Relaxed structures: LiLaSnP2

The amount of Hf in LiLaSnP2 was varied, by putting it in place of one La atom in cells of 30 and 20 atoms. In each cell the atoms and the lattice relaxed.

LiLaSnP2 (Pmmm), relaxed in rSCAN (VASP):
{"group": "Pmmm", "cell": {"a": 4.086, "b": 4.092, "c": 6.346}, "sites": [["La", "1d", 0.5, 0, 0.5], ["Li", "1f", 0.5, 0.5, 0], ["P", "2r", 0, 0.5, 0.3191], ["Sn", "1a", 0, 0, 0]]}

Hf substituting for La in LiLaSnP2 (Pmmm), 16.7% Hf, relaxed in PBEsol (VASP):
30
Lattice="-4.0012 3.9402 -6.3869 4.0012 -3.9402 -6.3869 -3.9761 -7.8553 0" pbc="T T T"
P -2.184 -8.067 -10.559
P -1.785 -3.724 -10.559
La -3.903 -5.882 -9.608
La -0.066 -5.909 -9.608
Hf 0.003 -1.968 -9.593
P 1.755 -3.798 -8.517
P -1.748 -0.137 -8.517
P -5.943 -3.944 -8.432
P -1.94 -7.936 -8.204
P -2.03 -3.855 -8.204
Li -5.755 -6.061 -6.763
Li 1.785 -5.73 -6.763
Li -5.986 -1.955 -6.652
Li -1.727 -9.947 -6.374
Li -1.985 -5.895 -6.412
Sn -0.067 -3.701 -6.398
Li -2.242 -1.844 -6.374
Sn 0.073 -0.235 -6.398
Sn -4.086 0.317 -6.272
Sn -3.91 3.628 -6.272
Sn 0.101 -7.843 -6.244
Sn -4.07 -3.948 -6.244
P 2.108 -4.002 -4.406
P -2.101 0.066 -4.406
P -1.962 -7.873 -4.33
P -2.008 -3.918 -4.33
La -4.031 -5.933 -3.225
La 0.062 -5.858 -3.225
La 0.003 -1.968 -3.201
P -2.028 -3.906 -2.045

Hf substituting for La in LiLaSnP2 (Pmmm), 25% Hf, relaxed in PBEsol (VASP):
{"group": "Immm", "cell": {"a": 7.711, "b": 7.879, "c": 12.976}, "sites": [["Hf", "2b", 0, 0.5, 0.5], ["La", "2a", 0, 0, 0], ["La", "2c", 0, 0, 0.5], ["La", "2d", 0, 0.5, 0], ["Li", "8m", 0.2124, 0.5, 0.2731], ["P", "16o", 0.2311, 0.2638, 0.4105], ["Sn", "8l", 0, 0.2236, 0.2365]]}
